Relaxed structures: F-43m AlAs(110) on P21/m In6S7(100)

3 cells of AlAs(110) on 1 of In6S7(100), with [1-10] along [010]; the film is strained by +1.2% and −3.0% in the plane and +0.2% along its normal. The learned potential PET-MAD placed the film on the substrate, for up to three pairs of terminations. DFT then relaxed up to 6 Å on each side of the interface, with the rest of the substrate held and the rest of the film rigid, and the same atoms of each slab alone.

The interface (27 Al, 27 As, 36 In and 42 S atoms), relaxed in r2SCAN+rVV10:
132
Lattice="3.8858 0 0 0 17.2124 0 0 0 57.6" pbc="T T F"
S 2.257 5.088 6.591
In 2.748 1.835 7.102
S 2.956 14.369 7.208
In 0.33 5.202 8.063
In 2.922 12.339 8.465
S 2.922 9.79 8.604
S 1.029 0.164 8.97
In 2.953 15.68 9.306
S 3.18 3.328 9.58
S 0.981 12.489 10.043
S 0.859 6.584 10.068
In 0.978 9.935 10.273
In 0.981 1.917 10.925
In 2.839 5.446 11.408
In 2.917 14.372 11.782
S 2.914 0.894 12.208
S 2.914 11.964 12.639
S 0.971 4.009 12.676
In 0.971 8.779 12.798
S 2.914 7.221 13.328
S 0.971 14.934 13.36
In 2.914 2.609 14.085
In 0.971 12.507 14.338
S 0.971 9.977 15.124
S 0.971 1.334 15.305
In 2.914 16.22 15.355
In 0.971 6.644 15.907
S 2.914 4.317 15.957
S 2.914 12.887 16.138
In 2.914 10.357 16.924
In 0.971 3.042 17.176
S 2.914 7.931 17.902
S 0.971 15.643 17.934
In 2.914 14.085 18.464
S 2.914 1.643 18.586
S 0.971 10.9 18.623
S 0.971 4.757 19.054
In 0.971 8.52 19.5
In 0.971 0.131 19.893
In 2.914 3.636 20.301
In 2.914 12.46 20.695
S 2.914 16.223 21.141
S 0.971 2.125 21.609
S 2.914 10.08 21.572
In 0.971 6.895 21.731
S 2.914 5.337 22.261
S 0.971 13.05 22.293
In 2.914 0.725 23.018
In 0.971 10.623 23.271
S 0.971 8.093 24.057
S 0.971 16.663 24.238
In 2.914 14.336 24.288
In 0.971 4.76 24.84
S 2.914 2.433 24.89
S 2.914 11.003 25.071
In 2.914 8.473 25.857
In 0.971 1.159 26.109
S 2.914 6.047 26.835
S 0.971 13.759 26.867
In 2.914 12.201 27.397
S 2.914 16.972 27.519
S 0.971 9.016 27.556
S 0.977 2.627 28.293
In 0.951 6.771 28.531
In 1.119 15.392 28.901
In 2.946 1.289 29.546
In 2.709 10.301 29.466
S 2.918 7.772 30.046
S 3.086 14.163 30.043
In 0.968 4.531 30.151
S 1.014 17.206 30.749
S 0.761 10.569 31.114
S 2.904 3.188 31.428
In 3.611 8.602 32.428
In 3.367 14.664 32.477
S 1.568 6.946 32.862
S 1.422 13.161 32.934
In 0.904 2.573 33.256
As 3.327 10.23 34.603
As 3.326 16.168 34.643
Al 1.379 11.714 34.673
Al 1.383 0.395 34.807
As 3.449 4.427 34.807
Al 1.479 5.921 34.843
Al 3.377 8.913 36.687
As 1.396 13.142 36.689
Al 3.337 14.618 36.651
As 1.444 7.437 36.757
As 1.467 1.679 36.875
Al 3.416 3.146 36.859
As 3.366 10.295 38.736
Al 1.419 11.77 38.744
As 3.371 15.978 38.722
Al 1.431 0.221 38.811
As 3.367 4.587 38.812
Al 1.424 6.042 38.766
As 1.425 1.685 40.772
Al 3.366 3.145 40.772
As 1.425 7.422 40.772
Al 3.366 8.883 40.772
As 1.425 13.16 40.772
Al 3.366 14.62 40.772
Al 1.424 0.277 42.779
As 3.368 4.554 42.779
Al 1.424 6.014 42.779
As 3.368 10.291 42.779
Al 1.424 11.752 42.779
As 3.368 16.029 42.779
As 1.425 1.685 44.786
Al 3.366 3.145 44.786
As 1.425 7.422 44.786
Al 3.366 8.883 44.786
As 1.425 13.16 44.786
Al 3.366 14.62 44.786
Al 1.427 0.257 46.768
As 3.37 4.522 46.813
Al 1.427 5.994 46.768
As 3.37 10.26 46.813
Al 1.427 11.732 46.768
As 3.37 15.997 46.813
As 1.43 1.692 48.769
As 1.43 7.429 48.769
As 1.43 13.166 48.769
Al 3.374 3.159 48.895
Al 3.374 8.896 48.895
Al 3.374 14.633 48.895
Al 1.425 5.571 50.312
Al 1.425 11.308 50.312
Al 1.425 17.046 50.312
As 3.37 4.382 51.021
As 3.37 10.119 51.021
As 3.37 15.857 51.021

The strained slab of F-43m AlAs(110) alone (27 Al and 27 As atoms), relaxed in r2SCAN+rVV10:
54
Lattice="3.8858 0 0 0 17.2124 0 0 0 30.24" pbc="T T F"
As 3.34 4.388 6.864
As 3.34 10.125 6.865
As 3.34 15.863 6.865
Al 1.398 5.59 7.568
Al 1.397 11.327 7.569
Al 1.398 17.065 7.569
Al 3.341 3.171 9.002
Al 3.341 8.908 9.002
Al 3.341 14.646 9.002
As 1.399 1.702 9.119
As 1.399 7.439 9.118
As 1.399 13.177 9.119
Al 1.399 0.271 11.126
As 3.342 4.533 11.08
Al 1.399 6.009 11.126
As 3.342 10.271 11.081
Al 1.399 11.746 11.126
As 3.342 16.009 11.081
As 1.399 1.691 13.111
Al 3.341 3.151 13.111
As 1.399 7.428 13.111
Al 3.341 8.889 13.111
As 1.399 13.166 13.111
Al 3.341 14.626 13.111
Al 1.398 0.282 15.118
As 3.342 4.56 15.118
Al 1.398 6.02 15.118
As 3.342 10.297 15.118
Al 1.398 11.757 15.118
As 3.342 16.035 15.118
As 1.399 1.691 17.125
Al 3.341 3.151 17.125
As 1.399 7.428 17.125
Al 3.341 8.889 17.125
As 1.399 13.166 17.125
Al 3.341 14.626 17.125
Al 1.401 0.263 19.107
Al 1.401 6 19.107
Al 1.401 11.738 19.107
As 3.344 4.528 19.152
As 3.344 10.266 19.152
As 3.344 16.003 19.152
As 1.404 1.697 21.108
As 1.404 7.435 21.108
As 1.404 13.172 21.108
Al 3.348 3.164 21.233
Al 3.348 8.902 21.233
Al 3.348 14.639 21.233
Al 1.4 5.577 22.651
Al 1.4 11.314 22.651
Al 1.4 17.052 22.651
As 3.344 4.388 23.36
As 3.344 10.125 23.36
As 3.344 15.863 23.36

The interface (27 Al, 27 As, 36 In and 42 S atoms), relaxed in r2SCAN+rVV10:
132
Lattice="3.8858 0 0 0 17.2124 0 0 0 60.48" pbc="T T F"
S 0.864 11.903 7.607
S 2.322 5.773 7.866
In 0.778 9.01 7.916
In 2.818 12.104 9.188
In 0.373 5.335 9.258
S 1.019 0.325 10.176
S 2.854 9.769 10.276
S 3.065 3.527 10.798
S 0.969 12.912 10.975
S 0.85 6.712 11.336
In 2.962 16.423 11.28
In 0.907 10.511 11.831
In 0.986 2.16 12.046
In 2.806 5.522 12.509
In 2.893 14.264 12.915
S 2.914 0.894 13.391
S 2.914 11.964 13.822
S 0.971 4.009 13.859
In 0.971 8.779 13.981
S 2.914 7.221 14.511
S 0.971 14.934 14.543
In 2.914 2.609 15.268
In 0.971 12.507 15.521
S 0.971 9.977 16.307
S 0.971 1.334 16.488
In 2.914 16.22 16.538
S 2.914 4.317 17.14
In 0.971 6.644 17.09
S 2.914 12.887 17.321
In 2.914 10.357 18.107
In 0.971 3.042 18.359
S 2.914 7.931 19.085
S 0.971 15.643 19.117
In 2.914 14.085 19.647
S 2.914 1.643 19.769
S 0.971 10.9 19.806
S 0.971 4.757 20.237
In 0.971 8.52 20.683
In 0.971 0.131 21.077
In 2.914 3.636 21.485
In 2.914 12.46 21.878
S 2.914 16.223 22.324
S 0.971 2.125 22.792
S 2.914 10.08 22.755
In 0.971 6.895 22.914
S 2.914 5.337 23.444
S 0.971 13.05 23.476
In 2.914 0.725 24.202
In 0.971 10.623 24.454
S 0.971 8.093 25.24
S 0.971 16.663 25.421
In 2.914 14.336 25.471
In 0.971 4.76 26.023
S 2.914 2.433 26.073
S 2.914 11.003 26.254
In 2.914 8.473 27.04
In 0.971 1.159 27.293
S 2.914 6.047 28.019
S 0.971 13.759 28.05
In 2.914 12.201 28.58
S 0.971 9.016 28.739
S 2.914 16.972 28.702
S 0.971 2.87 29.256
In 0.971 6.62 29.605
In 0.98 15.374 30.179
In 2.914 1.569 30.535
In 2.906 10.479 30.747
S 2.923 14.208 31.251
In 0.968 4.513 31.367
S 2.905 8.012 31.431
S 0.97 0.275 31.727
S 2.912 3.426 32.481
S 0.96 10.811 32.569
In 0.953 8.339 33.199
In 2.913 16.238 33.541
S 2.889 7.617 34.716
S 2.876 13.416 34.813
In 0.932 11.899 34.869
As 0.93 4.611 36.356
As 0.935 16.101 36.466
Al 2.876 8.736 36.692
As 0.933 10.189 36.788
Al 2.877 14.707 36.803
Al 2.873 3.402 37.064
Al 0.931 0.118 38.548
Al 0.93 5.799 38.521
As 2.873 7.292 38.64
As 2.874 1.59 38.656
As 2.875 13.113 38.676
Al 0.932 11.679 38.759
As 0.929 4.488 40.628
Al 2.872 8.715 40.644
As 0.929 15.984 40.634
Al 2.872 3.011 40.663
As 0.929 10.18 40.675
Al 2.872 14.526 40.681
Al 0.929 0.141 42.661
As 2.873 1.601 42.661
Al 0.929 5.878 42.661
As 2.873 7.339 42.661
Al 0.929 11.616 42.661
As 2.873 13.076 42.661
Al 2.872 3.01 44.668
As 0.93 4.47 44.668
Al 2.872 8.747 44.668
As 0.93 10.208 44.668
Al 2.872 14.485 44.668
As 0.93 15.945 44.668
Al 0.929 0.141 46.675
As 2.873 1.601 46.675
Al 0.929 5.878 46.675
As 2.873 7.339 46.675
Al 0.929 11.616 46.675
As 2.873 13.076 46.675
Al 2.875 3.029 48.657
As 0.932 4.502 48.702
Al 2.875 8.767 48.657
As 0.932 10.239 48.702
Al 2.875 14.504 48.657
As 0.932 15.977 48.702
As 2.878 1.595 50.658
As 2.878 7.332 50.658
As 2.878 13.07 50.658
Al 0.936 0.128 50.783
Al 0.936 5.865 50.783
Al 0.936 11.603 50.783
Al 2.873 3.453 52.2
Al 2.873 9.19 52.2
Al 2.873 14.928 52.2
As 0.932 4.642 52.91
As 0.932 10.38 52.91
As 0.932 16.117 52.91

The interface (27 Al, 27 As, 36 In and 42 S atoms), relaxed in r2SCAN+rVV10:
132
Lattice="3.8858 0 0 0 17.2124 0 0 0 57.6" pbc="T T F"
In 1.604 8.182 6.605
S 2.642 5.654 6.843
S 2.95 14.439 7.287
In 0.734 5.016 8.331
In 2.924 12.444 8.537
S 2.963 9.79 8.664
S 1.01 0.207 9.042
In 2.95 15.823 9.386
S 3.119 3.475 9.659
S 0.984 12.449 10.101
S 1.001 6.647 10.207
In 1.03 9.939 10.399
In 0.937 1.861 10.974
In 2.936 5.43 11.493
In 2.915 14.412 11.841
S 2.914 0.894 12.298
S 2.914 11.964 12.729
S 0.971 4.009 12.766
In 0.971 8.779 12.888
S 2.914 7.221 13.418
S 0.971 14.934 13.45
In 2.914 2.609 14.175
In 0.971 12.507 14.428
S 0.971 9.977 15.214
S 0.971 1.334 15.395
In 2.914 16.22 15.445
S 2.914 4.317 16.047
In 0.971 6.644 15.997
S 2.914 12.887 16.228
In 2.914 10.357 17.014
In 0.971 3.042 17.266
S 2.914 7.931 17.992
S 0.971 15.643 18.024
In 2.914 14.085 18.554
S 2.914 1.643 18.676
S 0.971 10.9 18.713
S 0.971 4.757 19.144
In 0.971 8.52 19.59
In 0.971 0.131 19.984
In 2.914 3.636 20.391
In 2.914 12.46 20.785
S 2.914 16.223 21.231
S 0.971 2.125 21.699
S 2.914 10.08 21.662
In 0.971 6.895 21.821
S 2.914 5.337 22.351
S 0.971 13.05 22.383
In 2.914 0.725 23.109
In 0.971 10.623 23.361
S 0.971 8.093 24.147
S 0.971 16.663 24.328
In 2.914 14.336 24.378
In 0.971 4.76 24.93
S 2.914 2.433 24.98
S 2.914 11.003 25.161
In 2.914 8.473 25.947
In 0.971 1.159 26.199
S 2.914 6.047 26.925
S 0.971 13.759 26.957
In 2.914 12.201 27.487
S 0.971 9.016 27.646
S 2.914 16.972 27.609
S 0.925 2.953 27.953
In 0.976 6.542 28.558
In 1.049 15.426 28.963
In 2.863 1.867 29.183
In 2.959 10.556 29.641
S 2.999 14.443 30.292
S 1.031 0.286 30.574
S 2.919 8.278 30.659
In 0.863 4.902 30.865
S 2.818 3.313 31.212
S 1.018 11.197 31.248
In 2.969 16.533 32.075
In 1.015 8.435 32.332
In 3.071 12.542 32.789
S 3.832 6.154 32.872
S 1.154 14.337 33.013
As 1.591 3.278 34.517
Al 3.56 4.711 34.7
As 1.279 9.353 34.761
Al 3.214 10.809 34.826
Al 3.134 16.701 34.819
As 1.187 15.216 35.089
As 3.317 6.321 36.632
Al 1.427 2.305 36.689
Al 1.361 7.761 36.689
As 3.353 0.817 36.823
As 3.239 12.147 36.853
Al 1.294 13.575 36.913
Al 3.306 5.038 38.741
As 1.357 9.225 38.708
As 1.363 3.582 38.787
Al 3.295 10.68 38.815
As 1.367 15.077 38.808
Al 3.315 16.541 38.751
As 3.305 0.689 40.774
Al 1.361 2.149 40.774
As 3.305 6.426 40.774
Al 1.361 7.887 40.774
As 3.305 12.164 40.774
Al 1.361 13.624 40.774
As 1.362 3.558 42.781
Al 3.304 5.018 42.78
As 1.362 9.295 42.781
Al 3.304 10.756 42.78
As 1.362 15.033 42.781
Al 3.304 16.493 42.78
As 3.305 0.689 44.787
Al 1.361 2.149 44.787
As 3.305 6.426 44.787
Al 1.361 7.887 44.787
As 3.305 12.164 44.787
Al 1.361 13.624 44.787
As 1.365 3.526 46.814
Al 3.307 4.999 46.769
As 1.365 9.264 46.814
Al 3.307 10.736 46.769
As 1.365 15.001 46.814
Al 3.307 16.474 46.769
As 3.311 0.696 48.77
As 3.311 6.433 48.77
As 3.311 12.171 48.77
Al 1.369 2.163 48.896
Al 1.369 7.9 48.896
Al 1.369 13.638 48.896
Al 3.306 4.575 50.313
Al 3.306 10.313 50.313
Al 3.306 16.05 50.313
As 1.364 3.386 51.023
As 1.364 9.123 51.023
As 1.364 14.861 51.023
